Relaxed surfaces of CuAl (C2/m)

Miller indices refer to the conventional cell with roughly a = 12.1 Å, b = 4.1 Å, c = 6.9 Å, beta = 125.0°. A slab's termination, or an adsorbate's site, needn't be the most stable one. Unless it was free, the lattice is the bulk crystal's, which may come from another functional.

A (31-2) slab (30 Al and 30 Cu atoms), relaxed in RPBE:
60
Lattice="6.4508 0 0 0.0108 17.4117 0 0 0 21.8786" pbc="T T F"
Al 3.725 1.159 7.807
Cu 4.301 7.351 7.797
Cu 4.214 16.038 7.822
Cu 2.939 3.502 8.049
Al 2.331 5.971 8.096
Al 4.782 13.498 8.125
Al 2.335 14.47 8.125
Al 4.934 5.021 8.229
Al 4.449 9.736 8.223
Cu 2.833 11.899 8.301
Cu 2.182 8.491 8.462
Cu 1.902 16.947 8.489
Al 1.062 1.927 8.56
Al 0.708 10.468 8.693
Al 0.006 7.276 8.9
Al 6.381 15.44 8.947
Cu 0.749 4.387 9.065
Cu 0.666 12.994 9.106
Cu 5.657 0.332 9.165
Cu 5.148 2.837 9.402
Cu 5.1 11.612 9.674
Al 3.772 7.658 10.32
Cu 3.037 10.258 10.336
Al 3.708 16.254 10.267
Cu 3.112 1.521 10.357
Al 3.077 4.083 10.551
Cu 1.637 6.219 10.702
Al 3.069 12.832 10.681
Cu 1.61 14.881 10.782
Al 1.233 0.072 10.939
Al 1.238 8.778 10.939
Cu 0.866 2.675 11.097
Al 5.857 4.724 11.198
Cu 0.839 11.338 11.176
Al 5.85 13.473 11.328
Cu 5.89 7.298 11.543
Cu 5.815 16.035 11.522
Al 5.218 1.302 11.612
Al 5.154 9.898 11.559
Cu 3.826 5.944 12.205
Cu 3.779 14.72 12.477
Cu 3.269 17.224 12.713
Cu 1.81 4.562 12.773
Cu 1.727 13.169 12.814
Al 2.546 2.116 12.931
Al 2.47 10.28 12.979
Al 1.768 7.088 13.186
Al 1.413 15.629 13.318
Cu 0.573 0.609 13.39
Cu 0.293 9.065 13.416
Cu 6.094 5.657 13.577
Al 3.993 12.535 13.65
Al 4.478 7.82 13.655
Al 0.141 3.086 13.754
Al 4.145 4.058 13.753
Al 0.145 11.585 13.783
Cu 5.988 14.054 13.83
Cu 4.713 1.518 14.057
Cu 4.626 10.205 14.081
Al 5.202 16.397 14.072

A (31-2) slab with O added as an adsorbate (30 Al, 30 Cu and 1 O atoms), relaxed in RPBE with the first 35 atoms held:
61
Lattice="6.4508 0 0 0.0108 17.4117 0 0 0 21.8786" pbc="T T F"
Cu 4.301 7.351 6.547
Al 3.725 1.159 6.557
Cu 4.214 16.038 6.572
Cu 2.939 3.502 6.799
Al 2.331 5.971 6.846
Al 4.782 13.498 6.875
Al 2.335 14.47 6.875
Al 4.934 5.021 6.979
Al 4.449 9.736 6.973
Cu 2.833 11.899 7.051
Cu 2.182 8.491 7.212
Cu 1.902 16.947 7.239
Al 1.062 1.927 7.31
Al 0.708 10.468 7.443
Al 0.006 7.276 7.65
Al 6.381 15.44 7.697
Cu 0.749 4.387 7.815
Cu 5.657 0.332 7.915
Cu 0.666 12.994 7.856
Cu 5.148 2.837 8.152
Cu 5.1 11.612 8.424
Al 3.708 16.254 9.017
Cu 3.112 1.521 9.107
Al 3.772 7.658 9.07
Cu 3.037 10.258 9.086
Al 3.077 4.083 9.301
Al 3.069 12.832 9.431
Cu 1.637 6.219 9.452
Cu 1.61 14.881 9.532
Al 1.233 0.072 9.689
Al 1.238 8.778 9.689
Cu 0.866 2.675 9.847
Al 5.857 4.724 9.948
Cu 0.839 11.338 9.926
Al 5.85 13.473 10.078
Al 5.145 9.87 10.31
Cu 5.81 16.03 10.253
Al 5.222 1.283 10.371
Cu 5.882 7.302 10.367
Cu 3.843 5.932 10.778
Cu 3.776 14.726 11.244
Cu 1.927 4.574 11.536
Cu 3.258 17.279 11.512
Cu 1.73 13.139 11.586
Al 2.646 2.223 11.697
Al 2.429 10.291 11.721
Al 1.916 7.162 11.86
Cu 0.638 0.651 12.127
Al 1.408 15.625 12.052
Cu 0.262 8.986 12.2
Al 0.144 3.119 12.392
Cu 6.387 5.688 12.375
Al 4.001 12.47 12.388
Al 0.096 11.529 12.526
Cu 5.98 14.028 12.582
Al 4.175 4.373 12.794
Al 4.528 7.485 12.762
Cu 4.587 10.035 12.826
Al 5.249 16.429 12.785
Cu 4.761 1.585 12.851
O 4.678 5.893 13.654

A (31-2) slab with O added as an adsorbate (30 Al, 30 Cu and 1 O atoms), relaxed in RPBE with the first 35 atoms held:
61
Lattice="6.4508 0 0 0.0108 17.4117 0 0 0 21.8786" pbc="T T F"
Cu 4.301 7.351 6.547
Al 3.725 1.159 6.557
Cu 4.214 16.038 6.572
Cu 2.939 3.502 6.799
Al 2.331 5.971 6.846
Al 4.782 13.498 6.875
Al 2.335 14.47 6.875
Al 4.934 5.021 6.979
Al 4.449 9.736 6.973
Cu 2.833 11.899 7.051
Cu 2.182 8.491 7.212
Cu 1.902 16.947 7.239
Al 1.062 1.927 7.31
Al 0.708 10.468 7.443
Al 0.006 7.276 7.65
Al 6.381 15.44 7.697
Cu 0.749 4.387 7.815
Cu 5.657 0.332 7.915
Cu 0.666 12.994 7.856
Cu 5.148 2.837 8.152
Cu 5.1 11.612 8.424
Al 3.708 16.254 9.017
Cu 3.112 1.521 9.107
Al 3.772 7.658 9.07
Cu 3.037 10.258 9.086
Al 3.077 4.083 9.301
Al 3.069 12.832 9.431
Cu 1.637 6.219 9.452
Cu 1.61 14.881 9.532
Al 1.233 0.072 9.689
Al 1.238 8.778 9.689
Cu 0.866 2.675 9.847
Al 5.857 4.724 9.948
Cu 0.839 11.338 9.926
Al 5.85 13.473 10.078
Cu 5.868 7.313 10.328
Al 5.123 9.86 10.296
Cu 5.817 16.036 10.252
Al 5.219 1.29 10.355
Cu 3.853 5.915 10.852
Cu 3.781 14.754 11.204
Cu 1.828 4.592 11.517
Cu 3.255 17.249 11.464
Cu 1.735 13.193 11.556
Al 2.563 2.15 11.665
Al 2.474 10.417 11.673
Cu 0.591 0.634 12.132
Cu 0.304 9.148 12.103
Al 1.415 15.645 12.058
Al 1.774 7.055 12.208
Cu 6.108 5.623 12.314
Al 3.993 12.608 12.435
Al 0.141 3.1 12.48
Al 4.138 4.099 12.51
Al 4.67 7.725 12.636
Al 0.154 11.65 12.558
Cu 5.989 14.093 12.574
Cu 4.717 1.541 12.8
Cu 4.645 10.257 12.774
Al 5.211 16.431 12.797
O 3.078 7.486 13.307

A (31-2) slab with O added as an adsorbate (30 Al, 30 Cu and 1 O atoms), relaxed in RPBE with the first 35 atoms held:
61
Lattice="6.4508 0 0 0.0108 17.4117 0 0 0 21.8786" pbc="T T F"
Cu 4.301 7.351 6.547
Al 3.725 1.159 6.557
Cu 4.214 16.038 6.572
Cu 2.939 3.502 6.799
Al 2.331 5.971 6.846
Al 4.782 13.498 6.875
Al 2.335 14.47 6.875
Al 4.934 5.021 6.979
Al 4.449 9.736 6.973
Cu 2.833 11.899 7.051
Cu 2.182 8.491 7.212
Cu 1.902 16.947 7.239
Al 1.062 1.927 7.31
Al 0.708 10.468 7.443
Al 0.006 7.276 7.65
Al 6.381 15.44 7.697
Cu 0.749 4.387 7.815
Cu 5.657 0.332 7.915
Cu 0.666 12.994 7.856
Cu 5.148 2.837 8.152
Cu 5.1 11.612 8.424
Al 3.708 16.254 9.017
Cu 3.112 1.521 9.107
Al 3.772 7.658 9.07
Cu 3.037 10.258 9.086
Al 3.077 4.083 9.301
Al 3.069 12.832 9.431
Cu 1.637 6.219 9.452
Cu 1.61 14.881 9.532
Al 1.233 0.072 9.689
Al 1.238 8.778 9.689
Cu 0.866 2.675 9.847
Al 5.857 4.724 9.948
Cu 0.839 11.338 9.926
Al 5.85 13.473 10.078
Cu 5.873 7.297 10.283
Al 5.115 9.906 10.297
Cu 5.806 16.039 10.253
Al 5.213 1.296 10.355
Cu 3.857 5.888 10.861
Cu 3.778 14.728 11.224
Cu 1.682 13.274 11.482
Cu 3.242 17.232 11.468
Cu 1.823 4.585 11.562
Al 2.546 2.137 11.677
Al 1.721 7.038 11.989
Cu 0.247 9.143 12.03
Al 2.618 9.827 11.964
Cu 0.563 0.612 12.135
Al 1.368 15.643 12.075
Cu 6.08 5.608 12.366
Al 3.845 12.482 12.372
Al 0.119 3.077 12.473
Al 4.124 4.088 12.528
Al 4.721 7.712 12.543
Al 0.403 11.595 12.565
Cu 5.925 13.991 12.596
Cu 4.697 1.517 12.805
O 2.972 8.105 12.848
Al 5.196 16.385 12.797
Cu 4.817 10.366 12.904

A (51-1) slab with O added as an adsorbate (20 Al, 20 Cu and 1 O atoms), relaxed in RPBE with the first 20 atoms held:
41
Lattice="8.123 0 0 -0.1497 8.7078 0 0 0 20.8195" pbc="T T F"
Al 6.019 0.066 5.936
Al 2.09 6.098 5.857
Cu 4.048 1.606 5.97
Al 5.812 5.802 6.022
Cu 2.054 0.02 6.123
Cu 3.813 4.304 6.071
Cu -0.017 4.57 6.07
Al 6.127 2.979 6.218
Cu 7.9 7.153 6.216
Al 1.707 2.56 6.278
Al 0.163 0.436 7.764
Cu 1.886 4.513 8.015
Al 3.684 8.695 7.988
Cu 7.984 2.923 8.063
Al 3.933 2.953 8.114
Cu 5.983 7.43 8.132
Al 4.014 5.895 8.249
Cu 1.667 7.184 8.163
Cu 5.95 1.318 8.369
Al 7.617 5.442 8.416
Al 6.221 3.36 9.898
Cu 7.88 7.48 9.957
Cu 4.019 1.622 10.15
Al 1.683 2.903 10.061
Cu 7.852 1.363 10.181
Al 1.744 5.847 10.225
Al 2.032 0.092 10.349
Cu 3.82 4.287 10.306
Cu 5.87 5.874 10.266
Al 5.516 8.366 10.495
Cu 5.9 1.689 12.058
Al 4.066 6.221 12.069
Cu 3.861 0.074 12.195
Cu 5.708 4.215 12.248
Cu 1.894 4.471 12.238
Al 7.661 5.823 12.211
Al 7.859 0.118 12.384
Al 8.014 2.997 12.364
Cu 1.817 7.159 12.374
Al 3.588 2.683 12.469
O 7.934 7.287 13.24

A (51-1) slab with O added as an adsorbate (20 Al, 20 Cu and 1 O atoms), relaxed in RPBE with the first 20 atoms held:
41
Lattice="8.123 0 0 -0.1497 8.7078 0 0 0 20.8195" pbc="T T F"
Al 6.019 0.066 5.936
Al 2.09 6.098 5.857
Cu 4.048 1.606 5.97
Al 5.812 5.802 6.022
Cu 2.054 0.02 6.123
Cu 3.813 4.304 6.071
Cu -0.017 4.57 6.07
Al 6.127 2.979 6.218
Cu 7.9 7.153 6.216
Al 1.707 2.56 6.278
Al 0.163 0.436 7.764
Cu 1.886 4.513 8.015
Al 3.684 8.695 7.988
Cu 7.984 2.923 8.063
Al 3.933 2.953 8.114
Cu 5.983 7.43 8.132
Al 4.014 5.895 8.249
Cu 1.667 7.184 8.163
Cu 5.95 1.318 8.369
Al 7.617 5.442 8.416
Al 6.255 3.359 9.92
Cu 7.883 7.468 9.949
Cu 3.995 1.611 10.129
Al 1.657 2.919 10.121
Cu 7.819 1.341 10.203
Al 1.77 5.823 10.192
Al 2.023 0.089 10.283
Cu 3.845 4.285 10.275
Cu 5.878 5.869 10.257
Al 5.564 8.36 10.563
Cu 5.828 1.725 11.945
Al 4.038 6.216 12.051
Cu 3.786 0.065 12.153
Al 7.727 5.815 12.197
Cu 5.762 4.252 12.256
Cu 1.899 4.516 12.252
Cu 1.712 7.13 12.322
Al 0.018 0.051 12.464
Al 3.617 2.768 12.46
Al 8.05 2.964 12.519
O -0.016 1.479 13.477

A (010) slab (25 Al and 25 Cu atoms), relaxed in RPBE:
50
Lattice="6.9904 0 0 0.0079 10.0178 0 0 0 22.4146" pbc="T T F"
Cu 0 0 7.017
Cu 2.428 1.083 7.041
Al 2.666 3.743 6.974
Al 0.004 5.009 6.972
Al 4.332 6.275 6.974
Cu 4.57 8.935 7.041
Al 4.93 1.529 7.122
Cu 0.255 2.574 7.083
Cu 6.743 7.444 7.083
Al 2.068 8.489 7.122
Al 3.495 0 9.123
Al 0.864 1.185 9.1
Al 5.675 3.465 9.059
Cu 3.499 5.009 9.086
Al 1.323 6.552 9.059
Al 6.135 8.833 9.1
Cu 3.407 2.442 9.168
Cu 1.184 3.918 9.175
Cu 5.815 6.1 9.175
Cu 3.592 7.576 9.168
Cu 0 0 11.207
Cu 2.371 1.086 11.207
Al 4.882 1.582 11.207
Cu 0.164 2.57 11.207
Al 2.705 3.807 11.207
Al 0.004 5.009 11.207
Al 4.293 6.21 11.207
Cu 6.835 7.448 11.207
Al 2.116 8.436 11.207
Cu 4.627 8.932 11.207
Cu 3.407 2.442 13.247
Cu 1.184 3.918 13.24
Cu 5.815 6.1 13.24
Cu 3.592 7.576 13.247
Al 3.495 0 13.292
Al 0.864 1.185 13.314
Cu 3.499 5.009 13.329
Al 6.135 8.833 13.314
Al 5.675 3.465 13.355
Al 1.323 6.552 13.355
Al 4.93 1.529 15.292
Cu 0.255 2.574 15.332
Cu 6.743 7.444 15.332
Al 2.068 8.489 15.292
Cu 0 0 15.398
Cu 2.428 1.083 15.374
Al 2.666 3.743 15.441
Al 0.004 5.009 15.442
Al 4.332 6.275 15.441
Cu 4.57 8.935 15.374

A (010) slab with H added as an adsorbate (25 Al, 25 Cu and 1 H atoms), relaxed in RPBE with the first 30 atoms held:
51
Lattice="6.9904 0 0 0.0079 10.0178 0 0 0 22.4146" pbc="T T F"
Al 2.666 3.743 5.724
Al 0.004 5.009 5.722
Al 4.332 6.275 5.724
Cu 0 0 5.767
Cu 2.428 1.083 5.791
Cu 0.255 2.574 5.833
Cu 6.743 7.444 5.833
Cu 4.57 8.935 5.791
Al 4.93 1.529 5.872
Al 2.068 8.489 5.872
Al 5.675 3.465 7.809
Cu 3.499 5.009 7.836
Al 1.323 6.552 7.809
Al 3.495 0 7.873
Al 0.864 1.185 7.85
Cu 3.407 2.442 7.918
Cu 1.184 3.918 7.925
Cu 5.815 6.1 7.925
Cu 3.592 7.576 7.918
Al 6.135 8.833 7.85
Cu 0 0 9.957
Cu 2.371 1.086 9.957
Al 4.882 1.582 9.957
Cu 0.164 2.57 9.957
Al 2.705 3.807 9.957
Al 0.004 5.009 9.957
Al 4.293 6.21 9.957
Cu 6.835 7.448 9.957
Al 2.116 8.436 9.957
Cu 4.627 8.932 9.957
Al 3.495 0 12.04
Cu 3.419 2.452 12.014
Cu 1.183 3.943 12.007
Cu 3.499 5.009 12.017
Cu 5.815 6.074 12.007
Cu 3.58 7.566 12.014
Al 0.852 1.204 12.063
Al 5.678 3.469 12.11
Al 1.32 6.549 12.11
Al 6.146 8.813 12.063
Al 4.929 1.511 14.03
Al 2.069 8.507 14.03
Cu 0 0 14.148
Cu 2.426 1.064 14.141
Cu 0.231 2.574 14.102
Cu 6.767 7.444 14.102
Cu 4.572 8.954 14.141
Al 2.605 3.664 14.164
Al 0.004 5.009 14.185
Al 4.394 6.354 14.164
H 3.499 5.009 15.019

A (010) slab with H added as an adsorbate (25 Al, 25 Cu and 1 H atoms), relaxed in RPBE with the first 30 atoms held:
51
Lattice="6.9904 0 0 0.0079 10.0178 0 0 0 22.4146" pbc="T T F"
Al 2.666 3.743 5.724
Al 0.004 5.009 5.722
Al 4.332 6.275 5.724
Cu 0 0 5.767
Cu 2.428 1.083 5.791
Cu 0.255 2.574 5.833
Cu 6.743 7.444 5.833
Cu 4.57 8.935 5.791
Al 4.93 1.529 5.872
Al 2.068 8.489 5.872
Al 5.675 3.465 7.809
Cu 3.499 5.009 7.836
Al 1.323 6.552 7.809
Al 3.495 0 7.873
Al 0.864 1.185 7.85
Cu 3.407 2.442 7.918
Cu 1.184 3.918 7.925
Cu 5.815 6.1 7.925
Cu 3.592 7.576 7.918
Al 6.135 8.833 7.85
Cu 0 0 9.957
Cu 2.371 1.086 9.957
Al 4.882 1.582 9.957
Cu 0.164 2.57 9.957
Al 2.705 3.807 9.957
Al 0.004 5.009 9.957
Al 4.293 6.21 9.957
Cu 6.835 7.448 9.957
Al 2.116 8.436 9.957
Cu 4.627 8.932 9.957
Al 0.852 1.195 12.018
Cu 3.391 2.433 12.009
Cu 1.183 3.904 12.016
Cu 5.836 6.092 12.004
Cu 3.612 7.575 11.991
Al 3.472 10.009 12.05
Al 5.675 3.457 12.118
Cu 3.517 5.01 12.054
Al 1.343 6.529 12.087
Al 6.141 8.853 12.073
Al 4.908 1.52 14.008
Al 2.096 8.425 14.026
Cu 0.257 2.579 14.119
Cu 6.762 7.449 14.079
Cu 4.577 8.94 14.131
Cu 0.025 0 14.188
Cu 2.422 1.096 14.158
Al 2.735 3.802 14.171
Al 0.033 5.026 14.204
Al 4.346 6.281 14.19
H 0.93 1.26 15.064

A (010) slab with H added as an adsorbate (25 Al, 25 Cu and 1 H atoms), relaxed in RPBE with the first 30 atoms held:
51
Lattice="6.9904 0 0 0.0079 10.0178 0 0 0 22.4146" pbc="T T F"
Al 2.666 3.743 5.724
Al 0.004 5.009 5.722
Al 4.332 6.275 5.724
Cu 0 0 5.767
Cu 2.428 1.083 5.791
Cu 0.255 2.574 5.833
Cu 6.743 7.444 5.833
Cu 4.57 8.935 5.791
Al 4.93 1.529 5.872
Al 2.068 8.489 5.872
Al 5.675 3.465 7.809
Cu 3.499 5.009 7.836
Al 1.323 6.552 7.809
Al 3.495 0 7.873
Al 0.864 1.185 7.85
Cu 3.407 2.442 7.918
Cu 1.184 3.918 7.925
Cu 5.815 6.1 7.925
Cu 3.592 7.576 7.918
Al 6.135 8.833 7.85
Cu 0 0 9.957
Cu 2.371 1.086 9.957
Al 4.882 1.582 9.957
Cu 0.164 2.57 9.957
Al 2.705 3.807 9.957
Al 0.004 5.009 9.957
Al 4.293 6.21 9.957
Cu 6.835 7.448 9.957
Al 2.116 8.436 9.957
Cu 4.627 8.932 9.957
Al 0.857 1.2 12.049
Cu 3.411 2.44 12.026
Cu 1.189 3.907 12.009
Cu 5.812 6.093 11.996
Cu 3.585 7.572 12.003
Al 3.48 10.012 12.041
Al 5.684 3.463 12.064
Cu 3.508 5.016 12.052
Al 1.318 6.549 12.087
Al 6.122 8.831 12.055
Al 4.975 1.489 13.963
Al 2.078 8.464 14.04
Cu 2.441 1.081 14.138
Cu 0.276 2.575 14.123
Al 2.683 3.808 14.147
Cu 6.747 7.445 14.079
Cu 4.571 8.932 14.131
Cu 0.017 9.987 14.121
Al 6.953 5.021 14.161
Al 4.322 6.293 14.204
H 1.763 2.37 15.098

A (010) slab with H added as an adsorbate (25 Al, 25 Cu and 1 H atoms), relaxed in RPBE with the first 30 atoms held:
51
Lattice="6.9904 0 0 0.0079 10.0178 0 0 0 22.4146" pbc="T T F"
Al 2.666 3.743 5.724
Al 0.004 5.009 5.722
Al 4.332 6.275 5.724
Cu 0 0 5.767
Cu 2.428 1.083 5.791
Cu 0.255 2.574 5.833
Cu 6.743 7.444 5.833
Cu 4.57 8.935 5.791
Al 4.93 1.529 5.872
Al 2.068 8.489 5.872
Al 5.675 3.465 7.809
Cu 3.499 5.009 7.836
Al 1.323 6.552 7.809
Al 3.495 0 7.873
Al 0.864 1.185 7.85
Cu 3.407 2.442 7.918
Cu 1.184 3.918 7.925
Cu 5.815 6.1 7.925
Cu 3.592 7.576 7.918
Al 6.135 8.833 7.85
Cu 0 0 9.957
Cu 2.371 1.086 9.957
Al 4.882 1.582 9.957
Cu 0.164 2.57 9.957
Al 2.705 3.807 9.957
Al 0.004 5.009 9.957
Al 4.293 6.21 9.957
Cu 6.835 7.448 9.957
Al 2.116 8.436 9.957
Cu 4.627 8.932 9.957
Al 3.495 0 12.032
Al 0.885 1.154 12.036
Cu 3.414 2.433 11.95
Cu 3.499 5.009 12.038
Cu 3.584 7.585 11.95
Al 6.114 8.864 12.036
Al 5.667 3.463 12.112
Cu 1.187 3.926 12.053
Cu 5.812 6.091 12.053
Al 1.332 6.554 12.112
Al 4.931 1.515 14.028
Cu 0.276 2.526 14.015
Cu 6.722 7.492 14.015
Al 2.067 8.503 14.028
Cu 0 0 14.134
Cu 2.436 1.07 14.118
Al 2.8 3.681 14.149
Al 4.198 6.337 14.149
Cu 4.562 8.948 14.118
Al 0.004 5.009 14.17
H 0.004 5.009 15.789

A (010) slab with H added as an adsorbate (20 Al, 20 Cu and 1 H atoms), relaxed in RPBE with the first 20 atoms held:
41
Lattice="6.9904 0 0 0.0079 10.0178 0 0 0 20.346" pbc="T T F"
Al 2.687 3.749 5.733
Al 0.004 5.009 5.718
Al 4.311 6.269 5.733
Cu 0 0 5.759
Cu 2.44 1.069 5.799
Cu 0.269 2.578 5.824
Cu 6.729 7.44 5.824
Cu 4.558 8.948 5.799
Al 4.933 1.544 5.88
Al 2.066 8.474 5.88
Al 0.851 1.185 7.841
Al 5.663 3.462 7.835
Al 1.335 6.556 7.835
Al 6.148 8.833 7.841
Al 3.495 0 7.898
Cu 3.388 2.45 7.936
Cu 1.181 3.923 7.918
Cu 3.499 5.009 7.867
Cu 5.817 6.095 7.918
Cu 3.611 7.568 7.936
Cu 0 0 9.926
Cu 0.108 2.551 9.926
Al 0.004 5.009 9.946
Cu 6.89 7.466 9.926
Cu 2.321 1.06 9.95
Al 4.828 1.548 10.018
Al 2.657 3.799 10.01
Al 4.341 6.219 10.01
Al 2.17 8.47 10.018
Cu 4.678 8.958 9.95
Al 5.565 3.467 11.98
Al 1.433 6.551 11.98
Al 3.495 0 12.123
Al 0.876 1.378 12.091
Cu 3.254 2.435 12.057
Cu 1.06 3.982 12.072
Cu 3.499 5.009 12.092
Cu 5.938 6.035 12.072
Cu 3.745 7.583 12.057
Al 6.123 8.64 12.091
H 0 0 12.911

A (010) slab with H added as an adsorbate (20 Al, 20 Cu and 1 H atoms), relaxed in RPBE with the first 20 atoms held:
41
Lattice="6.9904 0 0 0.0079 10.0178 0 0 0 20.346" pbc="T T F"
Al 2.687 3.749 5.733
Al 0.004 5.009 5.718
Al 4.311 6.269 5.733
Cu 0 0 5.759
Cu 2.44 1.069 5.799
Cu 0.269 2.578 5.824
Cu 6.729 7.44 5.824
Cu 4.558 8.948 5.799
Al 4.933 1.544 5.88
Al 2.066 8.474 5.88
Al 0.851 1.185 7.841
Al 5.663 3.462 7.835
Al 1.335 6.556 7.835
Al 6.148 8.833 7.841
Al 3.495 0 7.898
Cu 3.388 2.45 7.936
Cu 1.181 3.923 7.918
Cu 3.499 5.009 7.867
Cu 5.817 6.095 7.918
Cu 3.611 7.568 7.936
Cu 0.135 2.566 9.935
Cu 6.863 7.459 9.916
Cu 4.661 8.94 9.947
Cu 6.978 -0.001 9.959
Cu 2.324 1.096 9.962
Al 4.833 1.558 10.025
Al 2.67 3.806 9.966
Al 0.037 5.013 9.957
Al 4.336 6.182 10.016
Al 2.154 8.486 9.999
Al 5.592 3.458 11.962
Al 1.421 6.613 11.969
Cu 3.767 7.577 12.03
Al 0.749 1.214 12.107
Cu 3.222 2.43 12.072
Cu 1.075 3.937 12.097
Cu 3.482 5.004 12.125
Cu 5.939 6.06 12.061
Al 6.174 8.752 12.121
Al 3.483 10.005 12.146
H 2.572 3.774 13.018

A (010) slab with H added as an adsorbate (20 Al, 20 Cu and 1 H atoms), relaxed in RPBE with the first 20 atoms held:
41
Lattice="6.9904 0 0 0.0079 10.0178 0 0 0 20.346" pbc="T T F"
Al 2.687 3.749 5.733
Al 0.004 5.009 5.718
Al 4.311 6.269 5.733
Cu 0 0 5.759
Cu 2.44 1.069 5.799
Cu 0.269 2.578 5.824
Cu 6.729 7.44 5.824
Cu 4.558 8.948 5.799
Al 4.933 1.544 5.88
Al 2.066 8.474 5.88
Al 0.851 1.185 7.841
Al 5.663 3.462 7.835
Al 1.335 6.556 7.835
Al 6.148 8.833 7.841
Al 3.495 0 7.898
Cu 3.388 2.45 7.936
Cu 1.181 3.923 7.918
Cu 3.499 5.009 7.867
Cu 5.817 6.095 7.918
Cu 3.611 7.568 7.936
Cu 6.989 0.008 9.946
Cu 2.307 1.083 9.943
Cu 0.106 2.558 9.929
Al 6.964 5.004 9.948
Al 4.817 1.544 10.012
Al 2.643 3.82 9.999
Al 4.342 6.225 10.001
Cu 6.884 7.457 9.958
Al 2.163 8.473 9.955
Cu 4.676 8.92 9.95
Al 1.494 6.516 11.893
Cu 3.22 2.437 12.03
Al 5.563 3.445 11.989
Al 3.409 0 12.096
Al 0.777 1.281 12.14
Cu 1.055 3.946 12.06
Cu 3.513 4.981 12.067
Cu 5.953 6.072 12.08
Cu 3.803 7.585 12.091
Al 6.181 8.834 12.073
H 5.324 7.406 13.046

A (010) slab with H added as an adsorbate (20 Al, 20 Cu and 1 H atoms), relaxed in RPBE with the first 20 atoms held:
41
Lattice="6.9904 0 0 0.0079 10.0178 0 0 0 20.346" pbc="T T F"
Al 2.687 3.749 5.733
Al 0.004 5.009 5.718
Al 4.311 6.269 5.733
Cu 0 0 5.759
Cu 2.44 1.069 5.799
Cu 0.269 2.578 5.824
Cu 6.729 7.44 5.824
Cu 4.558 8.948 5.799
Al 4.933 1.544 5.88
Al 2.066 8.474 5.88
Al 0.851 1.185 7.841
Al 5.663 3.462 7.835
Al 1.335 6.556 7.835
Al 6.148 8.833 7.841
Al 3.495 0 7.898
Cu 3.388 2.45 7.936
Cu 1.181 3.923 7.918
Cu 3.499 5.009 7.867
Cu 5.817 6.095 7.918
Cu 3.611 7.568 7.936
Cu 0 0 9.92
Cu 0.103 2.566 9.862
Al 0.004 5.009 9.934
Cu 6.896 7.451 9.862
Cu 2.317 1.072 10.001
Al 4.832 1.552 10.023
Al 2.632 3.839 9.978
Al 4.367 6.179 9.978
Al 2.167 8.465 10.023
Cu 4.681 8.946 10.001
Cu 3.209 2.481 11.962
Al 5.558 3.47 11.976
Cu 1.047 3.964 12.038
Cu 5.951 6.054 12.038
Al 1.44 6.548 11.976
Cu 3.79 7.536 11.962
Al 3.495 0 12.113
Al 0.657 1.322 12.059
Cu 3.499 5.009 12.07
Al 6.342 8.696 12.059
H 3.495 0 13.732

A (31-2) slab with H added as an adsorbate (30 Al, 30 Cu and 1 H atoms), relaxed in RPBE with the first 35 atoms held:
61
Lattice="6.4508 0 0 0.0108 17.4117 0 0 0 21.8786" pbc="T T F"
Cu 4.301 7.351 6.547
Al 3.725 1.159 6.557
Cu 4.214 16.038 6.572
Cu 2.939 3.502 6.799
Al 2.331 5.971 6.846
Al 4.782 13.498 6.875
Al 2.335 14.47 6.875
Al 4.934 5.021 6.979
Al 4.449 9.736 6.973
Cu 2.833 11.899 7.051
Cu 2.182 8.491 7.212
Cu 1.902 16.947 7.239
Al 1.062 1.927 7.31
Al 0.708 10.468 7.443
Al 0.006 7.276 7.65
Al 6.381 15.44 7.697
Cu 0.749 4.387 7.815
Cu 5.657 0.332 7.915
Cu 0.666 12.994 7.856
Cu 5.148 2.837 8.152
Cu 5.1 11.612 8.424
Al 3.708 16.254 9.017
Cu 3.112 1.521 9.107
Al 3.772 7.658 9.07
Cu 3.037 10.258 9.086
Al 3.077 4.083 9.301
Al 3.069 12.832 9.431
Cu 1.637 6.219 9.452
Cu 1.61 14.881 9.532
Al 1.233 0.072 9.689
Al 1.238 8.778 9.689
Cu 0.866 2.675 9.847
Al 5.857 4.724 9.948
Cu 0.839 11.338 9.926
Al 5.85 13.473 10.078
Cu 5.821 16.018 10.235
Cu 5.883 7.301 10.282
Al 5.149 9.898 10.305
Al 5.217 1.266 10.353
Cu 3.841 5.883 10.999
Cu 3.777 14.754 11.229
Cu 1.778 4.591 11.494
Cu 3.226 17.296 11.478
Cu 1.727 13.191 11.558
Al 2.619 2.253 11.693
Al 2.474 10.309 11.72
Al 1.777 7.09 11.921
Cu 0.614 0.689 12.106
Al 1.407 15.667 12.054
Cu 0.297 9.08 12.157
Cu 6.07 5.685 12.303
Al 0.031 3.163 12.42
Al 4.478 7.821 12.383
Al 3.997 12.555 12.396
Al 0.145 11.606 12.538
Cu 5.989 14.088 12.561
Cu 4.715 1.545 12.82
Cu 4.628 10.214 12.823
Al 5.224 16.456 12.753
Al 4.001 4.217 13.03
H 3.611 4.516 14.561
